Relaxed surfaces of InSn2ON3 (R-3m)

Miller indices refer to the conventional cell with roughly a = 6.4 Å, c = 15.7 Å. A slab's termination, or an adsorbate's site, needn't be the most stable one. Unless it was free, the lattice is the bulk crystal's, which may come from another functional.

A (0001) slab (8 In, 24 N, 8 O and 16 Sn atoms), relaxed in r2SCAN:
56
Lattice="6.4572 0 0 0 11.1842 0 0 0 24.7676" pbc="T T F"
Sn 0 0.012 7.029
In 3.229 1.82 8.309
In 0 7.49 8.273
N 1.415 0.816 8.502
N 5.042 0.816 8.502
N 0 9.562 8.485
O 0 3.717 8.711
N 3.229 3.825 8.713
N 1.728 6.466 8.661
N 4.729 6.466 8.661
O 3.229 9.33 8.696
Sn 0 1.89 9.743
Sn 1.601 4.661 9.715
Sn 4.856 4.661 9.715
Sn 3.229 7.467 9.713
Sn 1.633 10.238 9.735
Sn 4.824 10.238 9.735
O 3.229 5.599 10.945
O 0 11.182 10.917
N 1.458 2.866 11.015
N 4.999 2.866 11.015
N 0 5.403 11.022
N 1.753 8.485 10.994
N 4.704 8.485 10.994
N 3.229 11.033 10.975
In 3.229 1.872 11.692
In 0 7.442 11.682
Sn 0 3.726 12.394
Sn 3.229 9.322 12.374
In 3.229 5.606 13.086
In 0 11.176 13.076
N 3.229 7.645 13.745
N 0 2.016 13.793
N 1.475 4.564 13.773
N 4.982 4.564 13.773
O 0 7.449 13.822
N 1.77 10.182 13.753
N 4.687 10.182 13.753
O 3.229 1.866 13.851
Sn 1.595 2.81 15.032
Sn 4.862 2.81 15.032
Sn 3.229 11.158 15.024
Sn 0 5.581 15.054
Sn 1.628 8.387 15.052
Sn 4.83 8.387 15.052
O 0 3.718 16.072
N 1.501 6.583 16.107
N 4.956 6.583 16.107
N 0 9.224 16.054
O 3.229 9.331 16.056
N 1.813 1.048 16.266
N 4.644 1.048 16.266
N 3.229 3.487 16.282
In 0 0.044 16.458
In 3.229 5.558 16.495
Sn 3.229 1.852 17.738

A (0001) slab (4 In, 12 N, 4 O and 8 Sn atoms), relaxed in r2SCAN with the first 11 atoms held:
28
Lattice="6.4572 0 0 -3.2286 5.5921 0 0 0 23.9668" pbc="T T F"
O 0 0 10.985
N -1.45 2.891 10.986
N 1.45 2.891 10.986
N 0 5.402 10.986
In 3.229 1.864 11.583
Sn 0 3.728 12.384
In 0 0 13.185
O 3.229 1.864 13.783
N 0 2.054 13.782
N -1.45 4.565 13.782
N 1.45 4.565 13.782
Sn 0 0 7.051
In 3.229 1.864 8.291
N 1.426 0.823 8.515
N 5.032 0.823 8.515
N 3.229 3.946 8.515
O 0 3.728 8.688
Sn 0 1.889 9.756
Sn -1.593 4.648 9.756
Sn 1.593 4.648 9.756
Sn -1.603 2.802 15.063
Sn 1.603 2.802 15.063
Sn 0 5.579 15.063
N 1.739 1.004 16.13
N 4.718 1.004 16.13
N 3.229 3.584 16.13
O 0 3.728 16.073
In 0 0 16.557

A (12-32) slab (10 In, 30 N, 10 O and 20 Sn atoms), relaxed in r2SCAN with the first 24 atoms held:
70
Lattice="9.0983 0 0 -4.448 10.1415 0 0 0 24.7305" pbc="T T F"
N 6.959 2.187 10.453
N 0.216 7.007 10.543
In 3.548 3.413 10.865
N 0.149 0.008 11.251
O -2.152 4.974 11.389
Sn 0.067 5.048 11.414
O 2.287 5.122 11.439
Sn -2.157 10.119 11.414
N -0.014 10.088 11.578
In 5.685 6.683 11.963
N -0.081 3.089 12.286
Sn 6.874 3.015 12.434
N 2.274 7.909 12.375
Sn 0.101 8.086 12.434
N -2.072 8.262 12.494
N 4.732 2.941 12.583
In 3.615 9.489 12.906
N 0.216 6.084 13.291
O 2.363 0.908 13.43
Sn 4.583 0.982 13.455
O 6.803 1.056 13.48
Sn 2.359 6.053 13.455
N 4.501 6.022 13.618
In 1.102 2.617 14.004
Sn 2.639 8.011 6.989
O 1.965 3.076 7.091
N 4.625 7.917 7.513
N -0.033 9.068 7.704
N -0.019 10.14 8.042
Sn 2.069 1.353 8.069
In 1.242 4.603 8.118
N -2.311 5.75 8.203
N 2.432 6.277 8.333
N 0.084 0.895 8.505
Sn 4.691 6.036 8.467
In -1.275 7.272 9.076
N 4.722 4.077 9.22
Sn 4.729 9.099 9.254
Sn 6.781 4.056 9.386
O 2.457 9.017 9.36
N -0.145 3.997 9.573
O -2.261 9.006 9.596
In 5.84 0.483 10.102
N 2.254 1.835 10.268
Sn 0.047 1.966 10.348
Sn 2.367 7.124 10.327
N 4.489 7.151 10.287
N -0.004 9.185 14.368
N 6.803 3.843 14.494
Sn 4.636 4.045 14.491
N 2.468 4.162 14.505
Sn -2.124 8.973 14.56
N 4.774 8.946 14.719
In -0.902 5.452 15.037
N 4.763 2.024 15.382
O 2.422 7.03 15.438
Sn 4.76 6.952 15.442
O -2.266 7.063 15.373
Sn 6.906 1.962 15.48
N -0.078 2.077 15.751
In 1.48 8.844 15.79
Sn 0.067 0.089 16.377
Sn 2.34 4.998 16.448
N 4.4 5.208 16.465
N -2.333 9.95 16.492
N 7.083 0.192 16.655
In 3.191 1.549 16.673
N 0.324 5.122 16.766
O 2.233 3.164 17.524
Sn 0.099 3.268 17.712

A (01-12) slab (12 In, 36 N, 12 O and 24 Sn atoms), relaxed in r2SCAN with the first 30 atoms held:
84
Lattice="9.0983 0 0 0.0674 9.098 0 0 0 27.9866" pbc="T T F"
In 3.413 1.145 11.719
In 7.996 5.694 11.719
N 6.824 0.233 12.637
N 8.882 2.276 12.637
N 2.309 4.782 12.637
N 4.367 6.825 12.637
Sn 8.997 0.102 12.769
Sn 6.739 2.376 12.769
Sn 4.482 4.651 12.769
Sn 2.224 6.925 12.769
N 4.597 2.477 12.902
N 6.654 4.52 12.902
N 0.081 7.026 12.902
N 2.139 9.069 12.902
In 0.968 3.608 13.82
In 5.55 8.157 13.82
N 4.597 4.535 14.944
N 0.081 9.084 14.944
Sn 2.157 0.119 15.044
Sn 4.448 2.393 15.044
O 6.668 2.449 14.988
Sn 6.739 4.668 15.044
Sn 9.031 6.942 15.044
O 2.152 6.998 14.988
N 4.299 0.252 15.144
O 2.228 2.338 15.099
N 8.882 4.801 15.144
O 6.811 6.887 15.099
In 7.928 1.178 16.268
In 3.413 5.727 16.268
In 7.128 1.987 7.706
N 4.559 2.174 8.022
N 6.959 4.549 8.019
N 2.377 0.268 8.067
N 8.878 6.722 8.067
Sn 2.33 2.309 8.236
Sn 6.839 6.786 8.235
Sn 4.434 0.062 8.334
N 0.037 2.483 8.27
N 2.103 4.37 8.343
Sn 9.071 4.664 8.334
N 4.781 7.027 8.343
N 6.682 9.082 8.268
In 1.018 8.14 9.095
In 5.416 3.708 9.257
N 0.083 4.481 10.449
N 4.684 9.048 10.449
Sn 6.756 0.064 10.5
N 8.891 0.208 10.546
O 6.824 2.292 10.501
Sn 9.053 2.342 10.5
O 2.159 2.394 10.452
Sn 2.214 4.645 10.482
O 2.293 6.855 10.506
Sn 4.505 6.919 10.482
O 6.756 6.956 10.451
N 4.332 4.802 10.616
N 2.237 0.252 17.213
N 4.317 2.316 17.217
N 6.83 4.801 17.216
N 8.898 6.854 17.217
Sn 4.414 0.137 17.349
Sn 9.003 4.679 17.282
Sn 6.749 6.949 17.313
Sn 2.177 2.39 17.351
N 9.115 2.524 17.398
N 2.057 4.549 17.393
N 4.606 7.056 17.393
N 6.658 9.092 17.391
In 5.476 3.643 18.485
In 0.973 8.204 18.474
Sn 6.692 0.23 19.487
O 6.828 2.35 19.544
Sn 8.963 2.344 19.488
O 1.994 2.569 19.457
Sn 2.244 4.696 19.482
O 2.242 6.838 19.545
Sn 4.367 6.952 19.49
O 6.724 6.985 19.489
N 4.713 8.996 19.613
N 0.104 4.488 19.673
N 8.743 0.3 19.832
N 4.279 4.905 19.834
In 8.021 5.896 20.746

A (01-15) slab (16 In, 48 N, 16 O and 32 Sn atoms), relaxed in r2SCAN:
112
Lattice="6.4572 0 0 0 21.3588 0 0 0 25.2605" pbc="T T F"
Sn 3.229 0.064 7.037
N 1.545 12.379 7.624
N 4.912 12.379 7.624
N 1.831 1.456 7.691
N 4.626 1.456 7.691
N 0 7.175 7.805
N 3.229 17.713 7.799
O 3.229 6.974 8.092
O 0 17.523 8.062
In 0 0.927 8.531
Sn 3.229 2.753 8.528
In 0 5.183 8.525
In 3.229 15.712 8.528
In 3.229 11.639 8.605
Sn 0 13.311 8.574
Sn 1.636 18.79 8.59
Sn 4.821 18.79 8.59
Sn 1.573 8.237 8.671
Sn 4.884 8.237 8.671
N 0 20.12 8.991
N 3.229 9.524 9.102
O 3.229 20.221 9.115
N 1.795 4.307 9.247
N 4.662 4.307 9.247
O 0 9.526 9.281
N 1.431 14.925 9.322
N 5.026 14.925 9.322
Sn 3.229 5.808 9.833
Sn 0 16.42 9.861
N 1.785 7.269 10.549
N 4.672 7.269 10.549
N 1.448 17.919 10.511
N 5.009 17.919 10.511
O 0 1.969 10.612
N 3.229 2.122 10.56
N 0 12.754 10.647
O 3.229 12.622 10.75
In 3.229 0.006 10.966
In 0 10.659 11.079
Sn 1.604 3.346 11.205
Sn 4.854 3.346 11.205
Sn 3.229 8.684 11.34
Sn 1.622 13.993 11.281
Sn 4.836 13.993 11.281
Sn 0 19.351 11.262
In 0 6.73 11.588
In 3.229 17.371 11.563
O 3.229 4.735 11.787
O 0 15.398 11.842
N 0 4.608 11.878
N 3.229 15.265 11.951
N 1.446 20.782 12.007
N 5.011 20.782 12.007
N 1.789 10.098 12.119
N 4.669 10.098 12.119
Sn 0 0.921 12.572
Sn 3.229 11.596 12.688
N 1.44 2.419 13.141
N 5.017 2.419 13.141
N 1.782 13.093 13.253
N 4.675 13.093 13.253
N 0 18.61 13.31
N 3.229 7.909 13.382
O 3.229 18.478 13.418
O 0 7.782 13.473
In 3.229 5.787 13.673
In 0 16.504 13.697
Sn 0 3.833 13.921
Sn 3.229 14.524 13.998
Sn 1.607 19.883 13.979
Sn 4.85 19.883 13.979
Sn 1.625 9.171 14.055
Sn 4.832 9.171 14.055
In 3.229 1.857 14.182
In 0 12.511 14.295
O 0 21.254 14.511
O 3.229 10.547 14.648
N 3.229 21.121 14.614
N 1.443 5.248 14.712
N 5.014 5.248 14.712
N 0 10.395 14.7
N 1.781 15.957 14.75
N 4.677 15.957 14.75
Sn 0 6.709 15.428
Sn 3.229 17.456 15.399
N 1.798 18.951 15.939
N 4.66 18.951 15.939
O 3.229 2.991 15.979
N 1.433 8.21 16.014
N 5.024 8.21 16.014
O 0 13.654 16.146
N 0 2.992 16.158
N 3.229 13.756 16.27
Sn 1.655 4.28 16.589
Sn 4.802 4.28 16.589
In 0 0.877 16.655
In 3.229 7.334 16.736
Sn 0 9.763 16.732
In 3.229 11.589 16.73
Sn 1.592 15.086 16.671
Sn 4.865 15.086 16.671
In 0 18.164 16.733
Sn 3.229 20.564 16.687
O 0 5.543 17.168
O 3.229 16.352 17.199
N 3.229 5.342 17.456
N 0 16.162 17.461
N 1.684 0.137 17.636
N 4.773 0.137 17.636
N 1.397 11.061 17.57
N 5.06 11.061 17.57
Sn 0 12.453 18.223

A (11-23) slab (16 In, 48 N, 16 O and 32 Sn atoms), relaxed in r2SCAN:
112
Lattice="6.4096 0 0 0.0957 21.4017 0 0 0 25.3198" pbc="T T F"
Sn 4.719 0.416 6.997
N 6.204 20.366 7.665
N 1.675 14.731 7.849
N 4.791 4.449 7.92
N 3.666 8.566 7.872
O 0.289 9.693 7.901
O 3.38 20.49 7.857
N 1.589 4.397 8.059
N 4.878 14.787 8.104
In 4.807 6.589 8.238
In 1.797 16.682 8.399
Sn 6.348 3.203 8.499
Sn 3.231 3.189 8.573
Sn 1.691 8.526 8.6
Sn 3.252 13.556 8.63
Sn 4.82 19.157 8.551
Sn 0.128 13.542 8.689
N 4.787 1.689 8.802
In 1.516 20.973 8.81
In 4.923 10.04 8.897
N 1.526 1.737 9.09
N 1.723 12.242 9.092
N 3.534 17.583 9.145
O 6.409 17.506 9.21
N 0.295 6.995 9.264
N 4.871 12.208 9.281
O 3.221 6.672 9.632
Sn 4.93 16.005 9.832
Sn 1.608 5.429 9.935
O 0.061 3.893 10.548
N 4.905 19.772 10.545
N 3.007 3.847 10.572
O 3.383 14.548 10.626
N 6.318 14.506 10.606
In 4.886 0.529 10.7
N 1.756 9.085 10.663
N 1.661 19.834 10.681
N 4.878 9.162 10.917
In 1.818 11.19 10.92
Sn 1.561 2.43 11.195
Sn 0.088 18.483 11.22
Sn 3.287 18.489 11.229
Sn 4.894 13.101 11.348
Sn 0.089 7.823 11.352
Sn 3.284 7.774 11.4
In 4.715 4.461 11.706
N 4.902 17.111 11.668
In 1.6 15.067 11.792
N 0.159 0.998 11.937
O 3.103 0.981 11.882
N 1.641 6.434 11.85
N 1.676 17.205 11.932
N 4.891 6.546 12.106
N 3.495 11.721 12.143
O 6.424 11.715 12.111
Sn 1.692 20.909 12.552
Sn 4.909 10.205 12.767
N 1.615 3.166 13.214
O 0.177 19.399 13.209
N 3.106 19.393 13.176
O 3.402 8.731 13.438
N 6.346 8.715 13.383
N 4.925 13.908 13.388
N 4.865 3.278 13.469
In 5.001 16.047 13.528
In 1.79 5.252 13.614
N 1.699 14.002 13.652
Sn 3.221 1.938 13.92
Sn 6.416 1.889 13.968
Sn 1.707 18.013 13.972
Sn 4.945 7.282 14.125
Sn 0.103 12.631 14.1
Sn 3.314 12.625 14.091
N 1.628 0.55 14.403
In 4.783 19.924 14.4
In 1.619 9.183 14.62
N 4.94 11.28 14.639
N 4.75 0.628 14.657
N 3.498 5.865 14.747
N 0.283 16.608 14.714
O 3.218 16.565 14.694
O 0.034 5.819 14.771
N 1.696 11.342 14.775
Sn 4.897 4.283 15.385
Sn 1.671 15.109 15.487
O 3.284 3.04 15.687
N 1.729 18.906 16.039
N 6.21 2.717 16.056
O 0.191 13.608 16.109
N 4.979 7.975 16.23
N 3.067 13.531 16.174
N 4.878 18.872 16.228
In 1.678 21.074 16.422
N 1.718 8.023 16.518
In 5.085 10.141 16.51
Sn 6.473 17.572 16.631
Sn 4.815 1.187 16.72
Sn 3.274 6.523 16.747
Sn 3.349 17.557 16.69
Sn 0.157 6.509 16.821
Sn 1.78 11.957 16.768
In 4.804 14.432 16.921
In 1.698 3.124 17.082
N 1.723 16.327 17.216
N 4.917 5.315 17.261
O 6.216 0.019 17.418
N 2.84 1.146 17.448
N 1.715 5.263 17.4
O 3.221 10.623 17.463
N 4.926 16.383 17.47
N 0.397 10.748 17.654
Sn 1.787 9.296 18.323

A (01-18) slab (12 In, 36 N, 12 O and 24 Sn atoms), relaxed in r2SCAN with the first 36 atoms held:
84
Lattice="6.4572 0 0 0 15.7975 0 0 0 25.4137" pbc="T T F"
In 3.229 5.797 10.72
N 3.229 3.661 10.835
O 0 3.84 10.771
Sn 0 7.821 10.861
N 3.229 11.981 10.887
Sn 3.229 15.72 10.861
In 3.229 9.845 11.002
O 0 11.802 10.952
N 1.779 1.291 11.664
N 4.678 1.291 11.664
Sn 1.614 13.08 11.784
Sn 4.843 13.08 11.784
N 1.45 9.072 11.904
N 5.008 9.072 11.904
In 0 0.518 12.566
O 3.229 14.359 12.617
Sn 3.229 2.542 12.707
N 0 6.702 12.733
Sn 0 10.441 12.707
N 0 14.18 12.681
In 0 4.566 12.848
O 3.229 6.523 12.797
N 1.45 11.81 13.509
N 5.008 11.81 13.509
Sn 1.614 7.802 13.63
Sn 4.843 7.802 13.63
N 1.779 3.794 13.75
N 4.678 3.794 13.75
In 3.229 11.037 14.412
N 3.229 8.901 14.526
O 0 9.08 14.462
O 0 1.244 14.643
N 3.229 1.424 14.579
Sn 3.229 5.162 14.552
Sn 0 13.061 14.552
In 3.229 15.085 14.693
Sn 0 2.554 7.032
N 3.229 6.94 7.158
O 0 6.708 7.435
In 3.229 4.847 7.6
N 1.383 12.895 8.109
N 5.075 12.895 8.109
N 1.44 3.843 8.156
N 5.017 3.843 8.156
Sn 1.65 7.866 8.163
Sn 4.808 7.866 8.163
N 0 9.162 8.731
In 0 11.37 8.748
N 0 1.368 8.89
In 0 14.815 8.928
Sn 0 5.216 8.991
O 3.229 9.08 8.97
Sn 3.229 13.047 9.012
O 3.229 1.299 9.216
N 1.447 6.596 9.844
N 5.01 6.596 9.844
Sn 1.627 2.492 9.881
Sn 4.831 2.492 9.881
N 1.778 14.379 10.095
N 4.679 14.379 10.095
N 1.806 6.565 15.385
N 4.651 6.565 15.385
N 1.452 14.283 15.55
N 5.005 14.283 15.55
Sn 1.635 2.549 15.577
Sn 4.822 2.549 15.577
In 0 5.671 16
O 3.229 3.797 16.179
N 0 3.648 16.263
Sn 3.229 7.904 16.386
Sn 0 15.706 16.439
O 3.229 11.758 16.481
N 0 11.86 16.62
In 0 9.677 16.684
N 1.537 1.134 17.138
N 4.92 1.134 17.138
Sn 1.626 13.093 17.273
Sn 4.831 13.093 17.273
N 1.82 8.997 17.468
N 4.637 8.997 17.468
In 3.229 0.215 17.88
O 0 14.238 18.014
Sn 3.229 10.271 18.313
N 3.229 13.923 18.302

A (11-20) slab (24 In, 72 N, 24 O and 48 Sn atoms), relaxed in r2SCAN with the first 66 atoms held:
168
Lattice="6.4096 0 0 -0.2871 27.2932 0 0 0 27.2545" pbc="T T F"
In 1.469 1.05 12.178
O 3.259 2.33 12.178
N 6.198 2.374 12.178
Sn -0.048 4.549 12.178
Sn 3.157 4.549 12.178
N 0.116 6.723 12.178
O 3.055 6.768 12.178
In 4.845 8.047 12.178
In 1.373 10.148 12.178
O 3.163 11.428 12.178
N 6.103 11.472 12.178
Sn -0.144 13.647 12.178
Sn 3.061 13.647 12.178
N 0.02 15.821 12.178
O 2.96 15.865 12.178
In 4.749 17.145 12.178
In 1.278 19.246 12.178
O 3.067 20.526 12.178
N 6.007 20.57 12.178
Sn -0.239 22.744 12.178
Sn 2.966 22.744 12.178
N -0.076 24.919 12.178
O 2.864 24.963 12.178
In 4.653 26.243 12.178
N 4.738 4.417 13.627
N 1.576 4.681 13.627
N 4.642 13.514 13.627
N 1.48 13.779 13.627
N 4.547 22.612 13.627
N 1.385 22.877 13.627
Sn 4.783 2.274 13.792
Sn 1.531 6.823 13.792
Sn 4.688 11.372 13.792
Sn 1.435 15.921 13.792
Sn 4.592 20.47 13.792
Sn 1.339 25.019 13.792
N 4.829 0.132 13.957
N 1.485 8.966 13.957
N 4.733 9.23 13.957
N 1.39 18.063 13.957
N 4.637 18.328 13.957
N 1.294 27.161 13.957
Sn 0 0 15.406
Sn 3.205 0 15.406
N 3.368 2.175 15.406
O 6.308 2.219 15.406
In 1.688 3.498 15.406
In 4.626 5.599 15.406
O 0.006 6.879 15.406
N 2.946 6.923 15.406
Sn -0.096 9.098 15.406
Sn 3.109 9.098 15.406
N 3.273 11.272 15.406
O 6.212 11.317 15.406
In 1.592 12.596 15.406
In 4.53 14.697 15.406
O -0.09 15.977 15.406
N 2.85 16.021 15.406
Sn -0.191 18.195 15.406
Sn 3.013 18.195 15.406
N 3.177 20.37 15.406
O 6.116 20.414 15.406
In 1.496 21.694 15.406
In 4.435 23.795 15.406
O -0.185 25.074 15.406
N 2.754 25.119 15.406
N 6.046 4.428 6.098
N 0.181 13.766 6.1
Sn 3.534 1.364 6.625
Sn 2.683 16.83 6.625
Sn 2.869 7.473 6.759
Sn 3.352 10.724 6.757
N 5.455 4.726 6.969
N 0.766 13.473 6.976
Sn 4.435 20.377 7.13
Sn 1.495 25.109 7.13
N 4.484 9 7.463
N 1.739 9.2 7.46
N 1.448 18.282 7.509
N 4.416 18.273 7.461
N 1.514 27.212 7.46
N 4.483 27.203 7.508
Sn -0.093 9.098 8.594
Sn 0.055 0.137 8.668
Sn 6.163 18.059 8.668
N 3.419 2.117 8.843
N 2.797 16.075 8.844
N 2.925 6.911 8.925
N 3.295 11.29 8.924
O 6.021 20.467 8.853
O -0.089 25.016 8.853
O 0.01 2.226 9.03
O -0.045 6.945 8.972
O 6.263 11.257 8.972
O 6.208 15.968 9.03
N 3.202 20.477 8.956
N 2.727 25.009 8.956
Sn 2.92 18.311 9.074
Sn 3.011 27.178 9.074
Sn 3.11 9.098 9.196
In 1.416 21.423 9.249
In 4.647 5.893 9.326
In 1.573 12.3 9.329
In 4.515 24.069 9.252
In 1.783 3.198 9.358
In 4.435 14.994 9.353
N 4.929 0.102 10.392
Sn 4.874 2.249 10.447
N 1.404 8.97 10.384
N 4.812 9.232 10.39
Sn 1.343 15.946 10.445
N 1.289 18.091 10.392
N 4.642 18.33 10.367
N 1.288 27.157 10.366
Sn 1.421 6.842 10.455
Sn 4.797 11.355 10.452
Sn 4.654 20.448 10.529
Sn 1.276 25.042 10.53
N 4.741 4.38 10.728
N 1.561 4.711 10.736
N 4.658 13.487 10.737
N 1.478 13.814 10.736
N 4.57 22.612 10.738
N 1.361 22.875 10.739
N 1.397 18.073 16.846
N 4.851 0.145 16.869
N 1.474 8.996 16.86
N 4.754 9.265 16.874
N 4.648 18.35 16.865
N 1.273 27.148 16.87
Sn 4.593 11.353 17.045
Sn 4.685 2.265 17.147
Sn 1.641 6.883 17.149
N 4.75 13.446 17.129
Sn 4.483 20.461 17.143
Sn 1.442 25.037 17.148
N 4.666 4.423 17.198
N 1.663 4.702 17.194
Sn 1.536 15.948 17.16
N 4.466 22.619 17.201
N 1.463 22.873 17.201
N 1.506 13.711 17.436
In 1.399 1.4 18.256
In 4.945 7.741 18.293
In 4.806 16.892 18.336
In 1.197 19.587 18.252
In 4.733 25.907 18.261
Sn -0.038 4.562 18.362
In 1.157 10.565 18.364
Sn 6.17 22.744 18.374
O 3.183 2.293 18.525
O 3.164 6.825 18.511
O 3.112 11.441 18.46
O 3.105 15.781 18.48
O 2.984 20.482 18.529
O 2.949 25.002 18.523
N 6.161 2.522 18.683
N 0.174 6.598 18.693
Sn 3.245 13.585 18.673
Sn 6.162 13.869 18.703
N 0.12 15.893 18.654
N 5.956 20.706 18.687
N -0.029 24.78 18.691
Sn 3.163 4.571 18.809
Sn 2.964 22.747 18.821
N 4.706 13.581 20.095
N 1.619 13.718 21.243
N 1.62 13.836 22.329
